Relaxed point defects in GeSn2O6 (Pbcn)

Each is one defect in a periodic cell, named by the atoms that it adds and removes. Nearby atoms may have rearranged, and its site needn't be the most stable one. Unless it was free, the lattice is the bulk crystal's, which may come from another functional.

Sn in place of one O atom (Ge16O95Sn33, charge +4), loosely relaxed in r2SCAN:
144
Lattice="0 -11.1766 0 0 -5.5883 10.133 -13.8569 0 0" pbc="T T T"
O -10.552 -8.795 0.151
O -10.282 -6.154 0.256
O -0.925 -6.054 0.292
O -5.926 -3.519 0.349
O -10.473 -3.337 0.296
O -10.282 -0.544 0.333
O -5.82 -8.995 0.424
O -0.968 -0.545 0.36
O -5.699 -6.306 0.537
O -1.111 -3.459 0.525
O -5.758 -0.955 0.549
O -1.282 -9.112 0.651
Sn -11.656 -7.347 1.142
Sn -9.195 -4.664 1.146
Sn -9.542 -10.045 1.19
Ge -13.8 -4.693 1.245
Sn -11.619 -1.843 1.188
Sn -6.687 -10.587 1.299
Ge -13.824 -10.345 1.267
Ge -6.883 -7.464 1.263
Sn -2.083 -7.199 1.35
Ge -6.928 -2.266 1.265
Sn -4.623 -4.665 1.388
Sn -2.185 -1.852 1.351
Sn -3.714 -9.752 1.497
O -8.007 -11.977 1.974
O -12.658 -9.074 1.957
O -8.1 -6.341 1.999
O -12.671 -3.472 2.013
O -7.905 -9.098 2.104
O -12.846 -11.727 2.174
O -3.535 -11.732 2.175
O -12.873 -6.128 2.165
O -7.934 -3.477 2.218
O -3.333 -3.372 2.242
O -3.583 -6.255 2.272
O -10.431 -7.896 2.734
O -10.301 -5.075 2.812
O -1.028 -5.067 2.836
O -10.444 -2.245 2.812
O -10.32 -10.648 2.887
O -0.983 -10.608 2.888
O -5.951 -7.839 2.911
O -5.912 -2.31 2.89
O -5.74 -10.44 3.062
O -1.133 -7.707 3.06
O -5.754 -4.945 3.087
O -1.133 -2.11 3.082
Sn -9.152 -12.171 3.728
Sn -11.64 -9.315 3.728
Sn -9.19 -6.568 3.73
Sn -11.568 -3.766 3.717
Sn -4.635 -12.179 3.836
Ge -13.835 -12.024 3.801
Ge -13.837 -6.395 3.803
Ge -6.891 -9.165 3.947
Sn -2.218 -3.775 3.9
Ge -6.901 -3.69 3.855
Sn -2.131 -9.338 3.982
Sn -4.701 -6.549 3.963
O -12.658 -13.266 4.498
O -8.058 -10.472 4.509
O -12.664 -7.649 4.498
O -8.078 -4.925 4.558
O -7.886 -13.418 4.697
O -12.852 -10.601 4.699
O -3.559 -10.592 4.708
O -7.907 -7.799 4.749
O -3.325 -7.826 4.746
O -12.87 -4.999 4.676
O -3.338 -13.411 4.758
O -3.559 -5.027 4.792
O -10.468 -8.902 5.338
O -10.255 -11.71 5.352
O -0.977 -11.701 5.412
O -10.283 -6.131 5.384
O -0.979 -6.138 5.413
O -10.461 -3.345 5.363
O -5.874 -8.9 5.47
O -5.92 -3.358 5.456
O -5.72 -11.853 5.556
O -1.094 -9.023 5.647
O -1.156 -3.481 5.612
O -5.759 -6.257 5.674
Sn -11.586 -12.967 6.2
Sn -9.163 -10.18 6.232
Ge -6.89 -13.088 6.299
Ge -13.81 -10.317 6.333
Sn -11.605 -7.401 6.251
Ge -13.841 -4.741 6.308
Sn -9.16 -4.617 6.272
Sn -2.205 -12.982 6.395
Sn -4.634 -10.215 6.415
Ge -6.903 -7.506 6.417
Sn -2.22 -7.38 6.442
Sn -4.655 -4.588 6.46
O -12.708 -14.625 6.991
O -8.048 -11.853 7.035
O -12.656 -9.055 7.048
O -8.063 -6.255 7.139
O -12.824 -11.715 7.213
O -7.884 -8.948 7.234
O -12.821 -6.108 7.24
O -7.909 -14.501 7.252
O -3.355 -14.474 7.328
O -3.508 -11.717 7.299
O -3.33 -8.928 7.293
O -3.539 -6.115 7.321
O -10.5 -13.394 7.855
O -5.875 -13.383 7.942
O -10.256 -10.604 7.881
O -0.946 -10.587 7.943
O -10.464 -7.814 7.891
O -0.958 -5.018 7.94
O -5.91 -7.82 8.013
O -10.207 -4.985 7.986
O -1.155 -13.232 8.146
O -5.713 -10.508 8.127
O -1.136 -7.668 8.147
O -5.754 -4.885 8.203
Sn -11.673 -14.914 8.684
Sn -9.157 -12.16 8.735
Ge -6.887 -14.726 8.79
Ge -13.802 -11.971 8.813
Sn -11.574 -9.34 8.762
Ge -6.907 -9.29 8.833
Sn -9.167 -6.598 8.821
Sn -2.158 -14.903 8.901
Sn -4.608 -12.14 8.948
Sn -2.206 -9.347 8.945
Ge -13.828 -6.421 8.865
Sn -4.616 -6.558 8.974
O -12.75 -13.276 9.573
O -8.063 -10.542 9.583
O -12.659 -7.668 9.582
O -12.863 -16.163 9.762
O -3.495 -16.176 9.819
O -8.005 -16.039 9.793
O -7.848 -13.408 9.775
O -12.797 -10.6 9.768
O -7.928 -7.912 9.787
O -3.337 -7.843 9.848
O -3.481 -10.658 9.874
O -3.331 -13.444 9.965

Sn in place of one O atom (Ge16O95Sn33, charge +6), loosely relaxed in r2SCAN:
144
Lattice="0 -11.1766 0 0 -5.5883 10.133 -13.8569 0 0" pbc="T T T"
O -10.579 -8.875 0.219
O -5.885 -8.876 0.321
O -10.278 -6.141 0.258
O -0.855 -6.114 0.284
O -10.479 -3.333 0.304
O -10.299 -0.552 0.327
O -1.046 -3.57 0.438
O -5.935 -3.475 0.353
O -5.751 -6.269 0.508
O -1.122 -0.537 0.507
O -1.294 -9.126 0.627
O -5.716 -0.942 0.552
Sn -11.606 -7.35 1.139
Sn -9.428 -10.102 1.17
Ge -6.908 -7.466 1.235
Ge -13.726 -4.758 1.227
Sn -9.181 -4.653 1.152
Sn -11.61 -1.849 1.194
Sn -6.49 -10.495 1.292
Sn -2.665 -10.514 1.283
Ge -13.687 -10.32 1.272
Sn -2.168 -7.052 1.336
Ge -6.945 -2.204 1.266
Sn -4.718 -4.688 1.394
Sn -2.125 -2.196 1.384
O -7.959 -11.879 1.958
O -12.683 -9.035 1.998
O -8.098 -6.324 1.998
O -12.679 -3.479 2.02
O -7.857 -9.097 2.1
O -3.52 -11.991 2.181
O -12.923 -11.73 2.214
O -12.851 -6.155 2.178
O -7.955 -3.422 2.218
O -3.686 -6.29 2.297
O -3.315 -3.54 2.286
O -10.329 -10.644 2.846
O -1.223 -10.493 2.799
O -10.433 -7.872 2.759
O -10.296 -5.068 2.805
O -1.053 -5.114 2.809
O -10.466 -2.22 2.826
O -5.964 -7.839 2.904
O -5.91 -2.301 2.88
O -1.221 -7.726 3.028
O -5.713 -10.444 3.113
O -5.793 -4.936 3.111
O -1.109 -2.166 3.128
Sn -9.14 -12.14 3.71
Sn -11.593 -9.308 3.735
Sn -9.178 -6.551 3.73
Sn -11.548 -3.783 3.724
Ge -13.846 -6.407 3.796
Ge -6.928 -3.662 3.849
Sn -4.696 -12.163 3.868
Ge -13.805 -12.114 3.864
Ge -6.9 -9.161 3.928
Sn -4.773 -6.565 3.99
Sn -2.244 -3.865 3.986
Sn -2.083 -9.276 4.177
O -12.635 -13.292 4.541
O -8.071 -10.457 4.505
O -12.697 -7.663 4.505
O -12.939 -10.555 4.621
O -8.088 -4.907 4.558
O -7.891 -13.385 4.688
O -3.343 -13.398 4.714
O -3.549 -10.562 4.684
O -7.921 -7.797 4.749
O -12.892 -4.989 4.665
O -3.333 -7.8 4.78
O -3.608 -5.061 4.843
O -10.279 -11.682 5.325
O -1.007 -11.644 5.367
O -10.473 -8.896 5.354
O -10.299 -6.114 5.375
O -1.01 -6.097 5.399
O -10.445 -3.346 5.366
O -5.932 -3.32 5.438
O -5.887 -8.878 5.46
O -5.722 -11.831 5.591
O -1.164 -3.454 5.642
O -5.795 -6.252 5.699
O -1.04 -8.948 5.769
Sn -11.527 -12.982 6.221
Sn -9.159 -10.179 6.229
Sn -11.597 -7.389 6.246
Ge -6.914 -13.078 6.307
Sn -2.249 -12.915 6.344
Ge -13.767 -10.304 6.349
Ge -13.828 -4.713 6.305
Sn -9.154 -4.62 6.278
Sn -4.671 -10.185 6.415
Ge -6.94 -7.511 6.411
Sn -2.245 -7.286 6.487
Sn -4.74 -4.571 6.479
O -12.687 -14.633 7.011
O -8.064 -11.836 7.026
O -12.632 -9.05 7.06
O -8.082 -6.256 7.135
O -7.914 -14.494 7.243
O -12.816 -11.729 7.174
O -7.901 -8.942 7.242
O -12.845 -6.107 7.226
O -3.418 -14.405 7.258
O -3.494 -11.647 7.315
O -3.346 -8.889 7.272
O -3.567 -6.064 7.353
O -10.488 -13.393 7.888
O -5.902 -13.362 7.933
O -10.267 -10.604 7.869
O -0.914 -10.594 7.937
O -10.488 -7.788 7.908
O -5.924 -7.831 8
O -10.21 -4.988 7.989
O -0.98 -4.994 7.957
O -1.14 -13.2 8.071
O -5.706 -10.484 8.146
O -1.168 -7.64 8.181
O -5.786 -4.881 8.213
Sn -11.641 -14.917 8.7
Sn -9.155 -12.128 8.735
Sn -2.206 -14.785 8.783
Ge -6.917 -14.7 8.809
Ge -13.765 -11.991 8.792
Sn -11.553 -9.331 8.767
Ge -6.919 -9.277 8.842
Sn -9.16 -6.59 8.825
Ge -13.826 -6.423 8.813
Sn -4.635 -12.14 8.947
Sn -2.24 -9.4 8.886
Sn -4.651 -6.595 8.963
O -12.746 -13.313 9.578
O -8.074 -10.515 9.583
O -12.714 -7.65 9.619
O -3.566 -16.081 9.713
O -12.905 -16.195 9.767
O -7.966 -16.051 9.798
O -7.932 -13.39 9.766
O -12.747 -10.637 9.75
O -7.927 -7.887 9.79
O -3.287 -13.393 9.936
O -3.464 -10.684 9.928
O -3.312 -7.865 9.853

Sn in place of one O atom (Ge16O95Sn33, charge +5, atomic moments summing to 0.8 μB), loosely relaxed in r2SCAN:
144
Lattice="0 -11.1766 0 0 -5.5883 10.133 -13.8569 0 0" pbc="T T T"
O -10.55 -8.782 0.143
O -10.274 -6.158 0.256
O -0.923 -6.044 0.285
O -5.916 -3.526 0.34
O -10.465 -3.331 0.304
O -10.288 -0.532 0.337
O -0.97 -0.533 0.357
O -5.777 -9.047 0.464
O -5.694 -6.321 0.544
O -1.114 -3.455 0.53
O -5.748 -0.951 0.55
O -1.341 -9.121 0.698
Sn -11.658 -7.34 1.14
Sn -9.194 -4.663 1.149
Sn -9.568 -10.027 1.201
Ge -13.795 -4.683 1.245
Sn -11.619 -1.84 1.193
Sn -6.74 -10.617 1.3
Ge -13.829 -10.346 1.277
Sn -3.85 -9.716 1.329
Ge -6.889 -7.459 1.28
Ge -6.918 -2.281 1.261
Sn -2.183 -1.833 1.343
Sn -2.057 -7.164 1.372
Sn -4.619 -4.665 1.391
O -8.025 -12.005 1.973
O -12.663 -9.074 1.957
O -8.103 -6.341 2.005
O -12.673 -3.469 2.02
O -3.519 -11.629 2.148
O -7.903 -9.094 2.1
O -12.854 -11.726 2.181
O -12.886 -6.133 2.166
O -7.921 -3.487 2.218
O -3.34 -3.346 2.24
O -3.587 -6.269 2.278
O -10.43 -7.904 2.726
O -10.307 -5.082 2.809
O -1.047 -5.083 2.827
O -10.446 -2.248 2.815
O -10.325 -10.651 2.896
O -0.992 -10.61 2.895
O -5.934 -7.842 2.908
O -5.902 -2.302 2.885
O -5.718 -10.418 3.027
O -1.136 -7.734 3.069
O -5.746 -4.945 3.089
O -1.141 -2.101 3.078
Sn -9.156 -12.177 3.732
Sn -11.643 -9.313 3.732
Sn -9.197 -6.569 3.732
Sn -11.565 -3.767 3.719
Sn -4.631 -12.156 3.817
Ge -13.83 -12.03 3.81
Ge -13.836 -6.396 3.809
Ge -6.888 -9.163 3.945
Sn -2.22 -3.767 3.898
Ge -6.898 -3.693 3.857
Sn -2.074 -9.368 4.039
Sn -4.696 -6.549 3.977
O -12.66 -13.268 4.506
O -8.049 -10.476 4.499
O -12.665 -7.648 4.502
O -8.078 -4.926 4.557
O -7.878 -13.416 4.692
O -3.337 -13.39 4.744
O -12.858 -10.598 4.703
O -3.562 -10.568 4.69
O -7.902 -7.796 4.741
O -3.301 -7.844 4.725
O -12.877 -4.993 4.671
O -3.556 -5.022 4.793
O -10.464 -8.899 5.335
O -10.253 -11.709 5.354
O -0.989 -11.683 5.413
O -10.289 -6.131 5.383
O -0.981 -6.134 5.41
O -10.459 -3.346 5.364
O -5.712 -11.843 5.544
O -5.868 -8.894 5.462
O -5.914 -3.353 5.455
O -1.16 -3.474 5.613
O -1.064 -9.007 5.687
O -5.76 -6.255 5.676
Sn -11.578 -12.972 6.203
Sn -9.162 -10.182 6.229
Ge -6.885 -13.081 6.288
Sn -11.6 -7.404 6.258
Ge -13.836 -4.738 6.304
Sn -9.163 -4.623 6.269
Sn -2.209 -12.978 6.393
Ge -13.789 -10.32 6.352
Sn -4.638 -10.21 6.415
Ge -6.911 -7.505 6.411
Sn -2.214 -7.37 6.449
Sn -4.653 -4.579 6.463
O -12.712 -14.621 6.994
O -8.04 -11.854 7.035
O -12.639 -9.061 7.06
O -8.064 -6.256 7.142
O -7.916 -14.496 7.239
O -12.825 -11.727 7.215
O -7.885 -8.952 7.227
O -12.818 -6.108 7.24
O -3.354 -14.463 7.342
O -3.511 -11.715 7.304
O -3.326 -8.928 7.292
O -3.55 -6.123 7.304
O -10.497 -13.395 7.86
O -5.871 -13.396 7.94
O -10.249 -10.609 7.882
O -10.457 -7.815 7.896
O -0.955 -5.024 7.93
O -0.938 -10.589 7.951
O -5.913 -7.836 8
O -10.207 -4.985 7.986
O -5.715 -10.512 8.126
O -1.178 -13.218 8.17
O -1.138 -7.663 8.157
O -5.761 -4.891 8.201
Sn -11.673 -14.917 8.682
Sn -9.149 -12.164 8.736
Ge -6.904 -14.743 8.76
Ge -13.793 -11.968 8.818
Sn -11.558 -9.341 8.771
Ge -6.915 -9.297 8.827
Sn -9.169 -6.596 8.827
Sn -2.13 -14.909 8.892
Sn -4.625 -12.138 8.946
Sn -2.202 -9.35 8.947
Ge -13.82 -6.424 8.865
Sn -4.626 -6.586 8.953
O -12.763 -13.283 9.58
O -8.058 -10.55 9.588
O -12.655 -7.665 9.588
O -3.479 -16.201 9.74
O -12.877 -16.151 9.764
O -8.014 -16.032 9.788
O -7.814 -13.424 9.783
O -12.785 -10.602 9.776
O -7.92 -7.913 9.784
O -3.471 -10.684 9.882
O -3.343 -7.85 9.851
O -3.368 -13.492 10.049
